Relaxed surfaces of MoTeSe (P-6m2)

Miller indices refer to the conventional cell with roughly a = 3.4 Å, c = 13.6 Å. A slab's termination, or an adsorbate's site, needn't be the most stable one. Unless it was free, the lattice is the bulk crystal's, which may come from another functional.

A (11-28) slab (20 Mo, 20 Se and 20 Te atoms), relaxed in r2SCAN+rVV10 with the first 24 atoms held:
60
Lattice="5.9274 0 0 0 19.3076 0 0 0 28.0487" pbc="T T F"
Te 1.976 3.452 12.117
Mo 2.964 5.963 12.214
Mo 0.988 15.617 12.214
Se 0 17.972 12.156
Te 1.976 8.473 12.312
Se 0 13.261 12.273
Te 4.94 2.239 13.324
Mo 0 4.75 13.421
Mo 3.952 14.403 13.421
Se 2.964 16.759 13.363
Te 4.94 7.26 13.518
Se 2.964 12.048 13.479
Te 1.976 1.026 14.53
Mo 2.964 3.537 14.628
Mo 0.988 13.19 14.628
Se 0 15.546 14.569
Te 1.976 6.047 14.725
Se 0 10.835 14.686
Te 4.94 19.121 15.737
Mo 0 2.323 15.834
Mo 3.952 11.977 15.834
Se 2.964 14.333 15.776
Te 4.94 4.834 15.932
Se 2.964 9.622 15.893
Te 2.385 9.608 7.264
Se 5.925 17.887 7.511
Te 5.172 7.343 8.298
Se 2.921 16.664 8.679
Mo 4.222 18.797 8.969
Te 2.389 11.36 9.302
Mo 0.94 8.997 9.547
Te 2.065 6.34 9.653
Mo 3.483 8.808 9.69
Se 0.011 0.992 9.775
Mo 1.111 17.983 9.823
Se 0.001 15.667 9.902
Te 4.922 4.656 10.853
Mo 3.92 16.778 11.039
Mo 5.754 7.179 11.055
Se 2.952 14.433 11.1
Se 2.936 19.146 11.092
Te 5.152 9.961 11.325
Te 2.189 17.633 16.723
Se 5.916 13.161 16.949
Mo 2.79 1.108 16.993
Se 5.899 8.448 16.956
Mo 0.956 10.816 17.01
Te 1.958 3.63 17.196
Se 2.965 11.927 18.147
Mo 4.075 9.61 18.226
Se 2.975 7.294 18.274
Te 5.028 1.947 18.396
Mo 0.52 18.786 18.359
Mo 3.904 18.597 18.502
Te 5.352 16.234 18.747
Mo 1.258 8.797 19.08
Se 5.885 10.929 19.369
Te 2.209 0.944 19.751
Se 2.961 9.706 20.538
Te 5.349 17.986 20.785

A (10-14) slab (20 Mo, 20 Se and 20 Te atoms), relaxed in r2SCAN+rVV10 with the first 24 atoms held:
60
Lattice="6.8444 0 0 0 18.0537 0 0 0 25.9367" pbc="T T F"
Se 0 6.356 11.052
Se 3.422 6.356 11.052
Se 1.711 1.967 11.16
Se 5.133 1.967 11.16
Mo 0 3.837 11.478
Mo 3.422 3.837 11.478
Te 0 10.179 11.76
Te 3.422 10.179 11.76
Te 1.711 14.9 11.941
Te 5.133 14.9 11.941
Mo 1.711 12.215 12.223
Mo 5.133 12.215 12.223
Se 1.711 4.41 13.287
Se 5.133 4.41 13.287
Se 0 0.021 13.395
Se 3.422 0.021 13.395
Mo 1.711 1.891 13.713
Mo 5.133 1.891 13.713
Te 1.711 8.233 13.996
Te 5.133 8.233 13.996
Te 0 12.954 14.176
Te 3.422 12.954 14.176
Mo 0 10.269 14.459
Mo 3.422 10.269 14.459
Te 0 17.784 6.328
Te 3.422 14.52 7.129
Te 0 14.069 7.172
Se 1.63 7.087 7.707
Se 5.213 7.086 7.707
Mo 1.416 16.203 7.892
Mo 5.429 16.203 7.892
Se 0 3.683 8.857
Se 3.422 3.87 8.903
Mo 1.556 5.569 9.356
Mo 5.288 5.569 9.356
Te 1.731 12.275 9.501
Te 5.113 12.275 9.501
Te 3.422 17.098 9.511
Mo 0 14.336 9.888
Mo 3.422 14.324 9.931
Te 0 17.062 9.964
Se 3.422 2.528 15.488
Se 0 2.584 15.464
Se 1.682 16.194 15.553
Se 5.162 16.195 15.553
Mo 3.422 0.044 15.928
Mo 0 0.104 15.883
Te 1.725 11.01 16.514
Te 5.119 11.01 16.514
Mo 2.038 8.426 16.551
Mo 4.806 8.426 16.551
Te 0 6.404 16.726
Se 1.689 0.756 17.749
Se 5.155 0.756 17.748
Mo 1.343 16.433 17.915
Mo 5.501 16.432 17.915
Te 3.422 6.831 18.091
Te 0 8.368 18.548
Se 3.422 15.561 18.885
Se 0 15.104 19.44

A (10-11) slab (20 Mo, 20 Se and 20 Te atoms), relaxed in r2SCAN+rVV10 with the first 22 atoms held:
60
Lattice="6.8444 0 0 1.7111 13.9349 0 0 0 29.0596" pbc="T T F"
Mo 1.711 5.602 12.208
Mo 5.133 5.602 12.208
Te 3.422 10.667 12.299
Te 6.844 10.667 12.299
Se 3.422 3.809 12.829
Se 6.844 3.809 12.829
Te 1.711 0.327 13.082
Te 5.133 0.327 13.082
Se 3.422 6.974 13.518
Se 6.844 6.974 13.518
Mo 3.422 12.044 14.621
Mo 6.844 12.044 14.621
Mo 3.422 4.971 15.104
Mo 6.844 4.971 15.104
Te 1.711 10.036 15.195
Te 5.133 10.036 15.195
Se 1.711 3.178 15.725
Se 5.133 3.178 15.725
Te 1.711 13.631 15.978
Te 5.133 13.631 15.978
Se 1.711 6.344 16.414
Se 5.133 6.344 16.414
Te 1.712 13.797 6.78
Se 3.389 6.868 7.4
Se 6.9 6.864 7.398
Mo 3.124 13.282 8.945
Mo 7.137 13.277 8.94
Te 5.13 11.436 9.148
Te 1.71 11.075 9.392
Mo 3.234 6.256 9.547
Mo 7.038 6.257 9.548
Te 3.423 0.928 9.897
Se 1.714 4.328 9.929
Se 5.137 4.534 9.862
Te 6.834 1.144 10.289
Se 5.135 7.632 10.618
Se 1.714 7.768 10.779
Mo 1.71 12.689 11.611
Mo 5.133 12.683 11.672
Mo 1.71 11.402 17.579
Mo 5.133 11.4 17.592
Mo 1.712 4.359 17.917
Mo 5.134 4.347 17.967
Te 3.409 9.319 18.125
Te 6.857 9.32 18.126
Se 3.402 2.476 18.511
Se 6.866 2.477 18.51
Te 3.409 13.009 19.024
Te 6.856 13.013 19.023
Se 3.404 5.788 19.295
Se 6.864 5.788 19.295
Mo 3.101 10.742 20.268
Mo 7.163 10.746 20.268
Mo 3.054 3.745 20.517
Mo 7.213 3.745 20.516
Te 5.133 9.067 21.392
Se 5.134 3.411 21.809
Te 5.131 11.658 22.053
Te 1.709 10.167 22.4
Se 1.712 3.255 22.479
